Relaxed structures from a DFT study of Ta (Im-3m); under a constant hydrostatic pressure of 4 GPa, in tension along [111]

They can include metastable forms, forms that only their symmetry keeps from distorting, and reference structures, such as a clean host or a free molecule. Many lattices were held, and may come from another functional.

The crystal (Ta), relaxed in r2SCAN with its tensile strain held at 1% and its other strains free, under a hydrostatic pressure of 4 GPa:
{"group": "R-3m", "cell": {"a": 4.626, "c": 2.871}, "sites": [["Ta", "3a", 0, 0, 0]]}

The crystal (Ta), relaxed in r2SCAN with its tensile strain held at 2.5% and its other strains free, under a hydrostatic pressure of 4 GPa:
{"group": "R-3m", "cell": {"a": 4.604, "c": 2.913}, "sites": [["Ta", "3a", 0, 0, 0]]}

The crystal (Ta), relaxed in r2SCAN with its tensile strain held at 5% and its other strains free, under a hydrostatic pressure of 4 GPa:
{"group": "R-3m", "cell": {"a": 4.568, "c": 2.984}, "sites": [["Ta", "3a", 0, 0, 0]]}

The crystal (Ta), relaxed in r2SCAN with its tensile strain held at 7.5% and its other strains free, under a hydrostatic pressure of 4 GPa:
{"group": "R-3m", "cell": {"a": 4.529, "c": 3.055}, "sites": [["Ta", "3a", 0, 0, 0]]}

The crystal (Ta), relaxed in r2SCAN with its tensile strain held at 10% and its other strains free, under a hydrostatic pressure of 4 GPa:
{"group": "R-3m", "cell": {"a": 4.482, "c": 3.126}, "sites": [["Ta", "3a", 0, 0, 0]]}

The crystal (Ta), relaxed in r2SCAN with its tensile strain held at 12.5% and its other strains free, under a hydrostatic pressure of 4 GPa:
{"group": "R-3m", "cell": {"a": 4.448, "c": 3.197}, "sites": [["Ta", "3a", 0, 0, 0]]}

The crystal (Ta), relaxed in r2SCAN with its tensile strain held at 8.75% and its other strains free, under a hydrostatic pressure of 4 GPa:
{"group": "R-3m", "cell": {"a": 4.505, "c": 3.091}, "sites": [["Ta", "3a", 0, 0, 0]]}

The crystal (Ta), relaxed in r2SCAN with its tensile strain held at 9.38% and its other strains free, under a hydrostatic pressure of 4 GPa:
{"group": "R-3m", "cell": {"a": 4.494, "c": 3.109}, "sites": [["Ta", "3a", 0, 0, 0]]}

The crystal (Ta), relaxed in r2SCAN with its tensile strain held at 15% and its other strains free, under a hydrostatic pressure of 4 GPa:
{"group": "R-3m", "cell": {"a": 4.42, "c": 3.269}, "sites": [["Ta", "3a", 0, 0, 0]]}

The crystal (Ta), relaxed in r2SCAN with its tensile strain held at 17.5% and its other strains free, under a hydrostatic pressure of 4 GPa:
{"group": "R-3m", "cell": {"a": 4.395, "c": 3.34}, "sites": [["Ta", "3a", 0, 0, 0]]}

The crystal (Ta), relaxed in r2SCAN with its tensile strain held at 20% and its other strains free, under a hydrostatic pressure of 4 GPa:
{"group": "R-3m", "cell": {"a": 4.373, "c": 3.411}, "sites": [["Ta", "3a", 0, 0, 0]]}

The crystal (Ta), relaxed in r2SCAN with its tensile strain held at 22.5% and its other strains free, under a hydrostatic pressure of 4 GPa:
{"group": "R-3m", "cell": {"a": 4.351, "c": 3.482}, "sites": [["Ta", "3a", 0, 0, 0]]}

The crystal (Ta), relaxed in r2SCAN with its tensile strain held at 25% and its other strains free, under a hydrostatic pressure of 4 GPa:
{"group": "R-3m", "cell": {"a": 4.331, "c": 3.553}, "sites": [["Ta", "3a", 0, 0, 0]]}

The crystal (Ta), relaxed in r2SCAN with its tensile strain held at 27.5% and its other strains free, under a hydrostatic pressure of 4 GPa:
{"group": "R-3m", "cell": {"a": 4.311, "c": 3.624}, "sites": [["Ta", "3a", 0, 0, 0]]}

The crystal (Ta), relaxed in r2SCAN with its tensile strain held at 30% and its other strains free, under a hydrostatic pressure of 4 GPa:
{"group": "R-3m", "cell": {"a": 4.292, "c": 3.695}, "sites": [["Ta", "3a", 0, 0, 0]]}

The crystal (Ta), relaxed in r2SCAN with its tensile strain held at 32.5% and its other strains free, under a hydrostatic pressure of 4 GPa:
{"group": "R-3m", "cell": {"a": 4.271, "c": 3.766}, "sites": [["Ta", "3a", 0, 0, 0]]}

The crystal (Ta), relaxed in r2SCAN with its tensile strain held at 35% and its other strains free, under a hydrostatic pressure of 4 GPa:
{"group": "R-3m", "cell": {"a": 4.25, "c": 3.837}, "sites": [["Ta", "3a", 0, 0, 0]]}

The crystal (Ta), relaxed in r2SCAN with its tensile strain held at 40% and its other strains free, under a hydrostatic pressure of 4 GPa:
{"group": "R-3m", "cell": {"a": 4.206, "c": 3.979}, "sites": [["Ta", "3a", 0, 0, 0]]}

The crystal (Ta), relaxed in r2SCAN with its tensile strain held at 42.5% and its other strains free, under a hydrostatic pressure of 4 GPa:
{"group": "R-3m", "cell": {"a": 4.173, "c": 4.05}, "sites": [["Ta", "3a", 0, 0, 0]]}

The crystal (Ta), relaxed in r2SCAN with its tensile strain held at 37.5% and its other strains free, under a hydrostatic pressure of 4 GPa:
{"group": "R-3m", "cell": {"a": 4.229, "c": 3.908}, "sites": [["Ta", "3a", 0, 0, 0]]}

The crystal (Ta), relaxed in PBEsol with its tensile strain held at 1% and its other strains free, under a hydrostatic pressure of 4 GPa:
{"group": "R-3m", "cell": {"a": 4.595, "c": 2.851}, "sites": [["Ta", "3a", 0, 0, 0]]}

The crystal (Ta), relaxed in PBEsol with its tensile strain held at 2.5% and its other strains free, under a hydrostatic pressure of 4 GPa:
{"group": "R-3m", "cell": {"a": 4.573, "c": 2.894}, "sites": [["Ta", "3a", 0, 0, 0]]}

The crystal (Ta), relaxed in PBEsol with its tensile strain held at 5% and its other strains free, under a hydrostatic pressure of 4 GPa:
{"group": "R-3m", "cell": {"a": 4.536, "c": 2.964}, "sites": [["Ta", "3a", 0, 0, 0]]}

The crystal (Ta), relaxed in PBEsol with its tensile strain held at 7.5% and its other strains free, under a hydrostatic pressure of 4 GPa:
{"group": "R-3m", "cell": {"a": 4.495, "c": 3.035}, "sites": [["Ta", "3a", 0, 0, 0]]}

The crystal (Ta), relaxed in PBEsol with its tensile strain held at 10% and its other strains free, under a hydrostatic pressure of 4 GPa:
{"group": "R-3m", "cell": {"a": 4.452, "c": 3.106}, "sites": [["Ta", "3a", 0, 0, 0]]}

The crystal (Ta), relaxed in PBEsol with its tensile strain held at 12.5% and its other strains free, under a hydrostatic pressure of 4 GPa:
{"group": "R-3m", "cell": {"a": 4.42, "c": 3.176}, "sites": [["Ta", "3a", 0, 0, 0]]}

The crystal (Ta), relaxed in PBEsol with its tensile strain held at 8.75% and its other strains free, under a hydrostatic pressure of 4 GPa:
{"group": "R-3m", "cell": {"a": 4.472, "c": 3.07}, "sites": [["Ta", "3a", 0, 0, 0]]}

The crystal (Ta), relaxed in PBEsol with its tensile strain held at 8.12% and its other strains free, under a hydrostatic pressure of 4 GPa:
{"group": "R-3m", "cell": {"a": 4.483, "c": 3.052}, "sites": [["Ta", "3a", 0, 0, 0]]}

The crystal (Ta), relaxed in PBEsol with its tensile strain held at 15% and its other strains free, under a hydrostatic pressure of 4 GPa:
{"group": "R-3m", "cell": {"a": 4.393, "c": 3.247}, "sites": [["Ta", "3a", 0, 0, 0]]}

The crystal (Ta), relaxed in PBEsol with its tensile strain held at 17.5% and its other strains free, under a hydrostatic pressure of 4 GPa:
{"group": "R-3m", "cell": {"a": 4.369, "c": 3.317}, "sites": [["Ta", "3a", 0, 0, 0]]}

The crystal (Ta), relaxed in PBEsol with its tensile strain held at 20% and its other strains free, under a hydrostatic pressure of 4 GPa:
{"group": "R-3m", "cell": {"a": 4.345, "c": 3.388}, "sites": [["Ta", "3a", 0, 0, 0]]}

The crystal (Ta), relaxed in PBEsol with its tensile strain held at 22.5% and its other strains free, under a hydrostatic pressure of 4 GPa:
{"group": "R-3m", "cell": {"a": 4.325, "c": 3.458}, "sites": [["Ta", "3a", 0, 0, 0]]}

The crystal (Ta), relaxed in PBEsol with its tensile strain held at 25% and its other strains free, under a hydrostatic pressure of 4 GPa:
{"group": "R-3m", "cell": {"a": 4.305, "c": 3.529}, "sites": [["Ta", "3a", 0, 0, 0]]}

The crystal (Ta), relaxed in PBEsol with its tensile strain held at 27.5% and its other strains free, under a hydrostatic pressure of 4 GPa:
{"group": "R-3m", "cell": {"a": 4.285, "c": 3.6}, "sites": [["Ta", "3a", 0, 0, 0]]}

The crystal (Ta), relaxed in PBEsol with its tensile strain held at 30% and its other strains free, under a hydrostatic pressure of 4 GPa:
{"group": "R-3m", "cell": {"a": 4.266, "c": 3.67}, "sites": [["Ta", "3a", 0, 0, 0]]}

The crystal (Ta), relaxed in PBEsol with its tensile strain held at 32.5% and its other strains free, under a hydrostatic pressure of 4 GPa:
{"group": "R-3m", "cell": {"a": 4.245, "c": 3.741}, "sites": [["Ta", "3a", 0, 0, 0]]}

The crystal (Ta), relaxed in PBEsol with its tensile strain held at 37.5% and its other strains free, under a hydrostatic pressure of 4 GPa:
{"group": "R-3m", "cell": {"a": 4.2, "c": 3.882}, "sites": [["Ta", "3a", 0, 0, 0]]}

The crystal (Ta), relaxed in PBEsol with its tensile strain held at 40% and its other strains free, under a hydrostatic pressure of 4 GPa:
{"group": "R-3m", "cell": {"a": 4.168, "c": 3.953}, "sites": [["Ta", "3a", 0, 0, 0]]}

The crystal (Ta), relaxed in PBEsol with its tensile strain held at 35% and its other strains free, under a hydrostatic pressure of 4 GPa:
{"group": "R-3m", "cell": {"a": 4.222, "c": 3.811}, "sites": [["Ta", "3a", 0, 0, 0]]}

The crystal (Ta), relaxed in RPBE with its tensile strain held at 1% and its other strains free, under a hydrostatic pressure of 4 GPa:
{"group": "R-3m", "cell": {"a": 4.672, "c": 2.899}, "sites": [["Ta", "3a", 0, 0, 0]]}

The crystal (Ta), relaxed in RPBE with its tensile strain held at 2.5% and its other strains free, under a hydrostatic pressure of 4 GPa:
{"group": "R-3m", "cell": {"a": 4.651, "c": 2.942}, "sites": [["Ta", "3a", 0, 0, 0]]}

The crystal (Ta), relaxed in RPBE with its tensile strain held at 5% and its other strains free, under a hydrostatic pressure of 4 GPa:
{"group": "R-3m", "cell": {"a": 4.615, "c": 3.014}, "sites": [["Ta", "3a", 0, 0, 0]]}

The crystal (Ta), relaxed in RPBE with its tensile strain held at 7.5% and its other strains free, under a hydrostatic pressure of 4 GPa:
{"group": "R-3m", "cell": {"a": 4.576, "c": 3.086}, "sites": [["Ta", "3a", 0, 0, 0]]}

The crystal (Ta), relaxed in RPBE with its tensile strain held at 10% and its other strains free, under a hydrostatic pressure of 4 GPa:
{"group": "R-3m", "cell": {"a": 4.532, "c": 3.158}, "sites": [["Ta", "3a", 0, 0, 0]]}

The crystal (Ta), relaxed in RPBE with its tensile strain held at 12.5% and its other strains free, under a hydrostatic pressure of 4 GPa:
{"group": "R-3m", "cell": {"a": 4.498, "c": 3.229}, "sites": [["Ta", "3a", 0, 0, 0]]}

The crystal (Ta), relaxed in RPBE with its tensile strain held at 8.75% and its other strains free, under a hydrostatic pressure of 4 GPa:
{"group": "R-3m", "cell": {"a": 4.555, "c": 3.122}, "sites": [["Ta", "3a", 0, 0, 0]]}

The crystal (Ta), relaxed in RPBE with its tensile strain held at 9.38% and its other strains free, under a hydrostatic pressure of 4 GPa:
{"group": "R-3m", "cell": {"a": 4.543, "c": 3.14}, "sites": [["Ta", "3a", 0, 0, 0]]}

The crystal (Ta), relaxed in RPBE with its tensile strain held at 15% and its other strains free, under a hydrostatic pressure of 4 GPa:
{"group": "R-3m", "cell": {"a": 4.47, "c": 3.301}, "sites": [["Ta", "3a", 0, 0, 0]]}

The crystal (Ta), relaxed in RPBE with its tensile strain held at 17.5% and its other strains free, under a hydrostatic pressure of 4 GPa:
{"group": "R-3m", "cell": {"a": 4.445, "c": 3.373}, "sites": [["Ta", "3a", 0, 0, 0]]}

The crystal (Ta), relaxed in RPBE with its tensile strain held at 20% and its other strains free, under a hydrostatic pressure of 4 GPa:
{"group": "R-3m", "cell": {"a": 4.422, "c": 3.445}, "sites": [["Ta", "3a", 0, 0, 0]]}

The crystal (Ta), relaxed in RPBE with its tensile strain held at 22.5% and its other strains free, under a hydrostatic pressure of 4 GPa:
{"group": "R-3m", "cell": {"a": 4.401, "c": 3.516}, "sites": [["Ta", "3a", 0, 0, 0]]}

The crystal (Ta), relaxed in RPBE with its tensile strain held at 25% and its other strains free, under a hydrostatic pressure of 4 GPa:
{"group": "R-3m", "cell": {"a": 4.381, "c": 3.588}, "sites": [["Ta", "3a", 0, 0, 0]]}

The crystal (Ta), relaxed in RPBE with its tensile strain held at 27.5% and its other strains free, under a hydrostatic pressure of 4 GPa:
{"group": "R-3m", "cell": {"a": 4.359, "c": 3.66}, "sites": [["Ta", "3a", 0, 0, 0]]}

The crystal (Ta), relaxed in RPBE with its tensile strain held at 30% and its other strains free, under a hydrostatic pressure of 4 GPa:
{"group": "R-3m", "cell": {"a": 4.34, "c": 3.732}, "sites": [["Ta", "3a", 0, 0, 0]]}

The crystal (Ta), relaxed in RPBE with its tensile strain held at 32.5% and its other strains free, under a hydrostatic pressure of 4 GPa:
{"group": "R-3m", "cell": {"a": 4.32, "c": 3.803}, "sites": [["Ta", "3a", 0, 0, 0]]}

The crystal (Ta), relaxed in RPBE with its tensile strain held at 37.5% and its other strains free, under a hydrostatic pressure of 4 GPa:
{"group": "R-3m", "cell": {"a": 4.275, "c": 3.947}, "sites": [["Ta", "3a", 0, 0, 0]]}

The crystal (Ta), relaxed in RPBE with its tensile strain held at 40% and its other strains free, under a hydrostatic pressure of 4 GPa:
{"group": "R-3m", "cell": {"a": 4.247, "c": 4.019}, "sites": [["Ta", "3a", 0, 0, 0]]}

The crystal (Ta), relaxed in RPBE with its tensile strain held at 35% and its other strains free, under a hydrostatic pressure of 4 GPa:
{"group": "R-3m", "cell": {"a": 4.298, "c": 3.875}, "sites": [["Ta", "3a", 0, 0, 0]]}
